Relaxed surfaces of SeBi2 (P-3m1)

Miller indices refer to the conventional cell with roughly a = 4.3 Å, c = 17.6 Å. A slab's termination, or an adsorbate's site, needn't be the most stable one. Unless it was free, the lattice is the bulk crystal's, which may come from another functional.

A (0001) slab (6 Bi and 3 Se atoms), relaxed in RPBE with the first 4 atoms held:
9
Lattice="4.3283 0 0 -2.1642 3.7484 0 0 0 29.641" pbc="T T F"
Bi 0 2.499 12.396
Se 2.164 1.249 13.908
Bi 0 0 16.322
Bi 0 2.499 18.061
Se 0 2.499 7.073
Bi 2.164 1.249 8.568
Se 0 0 10.519
Bi 2.164 1.249 21.694
Bi 0 0 23.446

A (0001) slab (6 Bi and 3 Se atoms), relaxed in RPBE with the first 5 atoms held:
9
Lattice="4.3283 0 0 -2.1642 3.7484 0 0 0 29.641" pbc="T T F"
Se 0 2.499 5.823
Bi 2.164 1.249 7.318
Se 0 0 9.269
Bi 0 2.499 11.146
Se 2.164 1.249 12.658
Bi 0 0 16.769
Bi 0 2.499 18.531
Bi 2.164 1.249 23.441
Bi 0 0 25.193

A (0001) slab (6 Bi and 3 Se atoms), relaxed in RPBE with the first 4 atoms held:
9
Lattice="4.3283 0 0 -2.1642 3.7484 0 0 0 29.641" pbc="T T F"
Bi 0 0 4.945
Bi 2.164 1.249 6.697
Bi 0 2.499 10.33
Bi 0 0 12.069
Se 2.164 1.249 17.053
Bi 0 2.499 18.569
Se 0 0 20.489
Bi 2.164 1.249 22.431
Se 0 2.499 23.937

A (0001) slab with H added as an adsorbate (18 Bi, 1 H and 9 Se atoms), relaxed in RPBE with the first 12 atoms held:
28
Lattice="0 7.4969 0 -6.4925 3.7484 0 0 0 29.641" pbc="T T F"
Bi 0 0 4.945
Bi -2.164 3.748 4.945
Bi -4.328 7.497 4.945
Bi -2.164 1.249 6.697
Bi -4.328 4.998 6.697
Bi 0 4.998 6.697
Bi -4.328 2.499 10.33
Bi 0 2.499 10.33
Bi -2.164 6.247 10.33
Bi 0 0 12.069
Bi -2.164 3.748 12.069
Bi -4.328 7.497 12.069
Se -4.281 4.97 17.343
Se -2.157 8.718 17.343
Se -6.465 8.757 17.345
Bi -6.467 6.237 18.706
Bi -4.296 2.483 18.859
Bi -2.142 6.23 18.859
Se -6.465 3.744 20.833
Se -2.117 3.723 20.826
Se -4.318 7.473 20.827
Bi -4.126 4.887 22.647
Bi -2.32 8.634 22.645
Bi -6.468 8.963 22.639
Se -6.461 6.211 24.136
Se -4.302 2.49 24.235
Se -2.139 6.238 24.236
H -6.441 6.074 25.619

A (0001) slab with H added as an adsorbate (18 Bi, 1 H and 9 Se atoms), relaxed in RPBE with the first 12 atoms held:
28
Lattice="0 7.4969 0 -6.4925 3.7484 0 0 0 29.641" pbc="T T F"
Bi 0 0 4.945
Bi -2.164 3.748 4.945
Bi -4.328 7.497 4.945
Bi -2.164 1.249 6.697
Bi -4.328 4.998 6.697
Bi 0 4.998 6.697
Bi -4.328 2.499 10.33
Bi 0 2.499 10.33
Bi -2.164 6.247 10.33
Bi 0 0 12.069
Bi -2.164 3.748 12.069
Bi -4.328 7.497 12.069
Se -2.258 1.864 17.395
Se -4.401 5.613 17.395
Se -0.082 5.639 17.43
Bi -0.084 3.112 18.814
Bi -4.391 3.112 18.914
Bi -2.269 6.86 18.914
Se -0.082 0.619 20.887
Se -2.247 4.371 20.881
Se -4.409 8.119 20.881
Bi -0.086 5.858 22.638
Bi -2.341 1.843 22.75
Bi -4.321 5.591 22.753
Se -4.424 3.124 24.266
Se -2.235 6.874 24.266
Se -0.081 2.831 24.521
H -0.083 1.582 25.331

A (0001) slab (18 Bi and 9 Se atoms), relaxed in RPBE with the first 12 atoms held:
27
Lattice="0 7.4969 0 -6.4925 3.7484 0 0 0 29.641" pbc="T T F"
Bi 0 0 4.945
Bi -2.164 3.748 4.945
Bi -4.328 7.497 4.945
Bi -2.164 1.249 6.697
Bi -4.328 4.998 6.697
Bi 0 4.998 6.697
Bi -4.328 2.499 10.33
Bi 0 2.499 10.33
Bi -2.164 6.247 10.33
Bi 0 0 12.069
Bi -2.164 3.748 12.069
Bi -4.328 7.497 12.069
Se -2.249 1.867 17.362
Se -4.41 5.616 17.362
Se -0.083 5.615 17.369
Bi -4.406 3.122 18.881
Bi -0.083 3.125 18.881
Bi -2.254 6.87 18.882
Se -0.083 0.6 20.807
Se -2.246 4.359 20.797
Se -4.412 8.108 20.797
Bi -2.241 1.865 22.743
Bi -4.419 5.614 22.743
Bi -0.083 5.615 22.747
Se -4.414 3.108 24.246
Se -2.245 6.857 24.246
Se -0.083 3.103 24.253
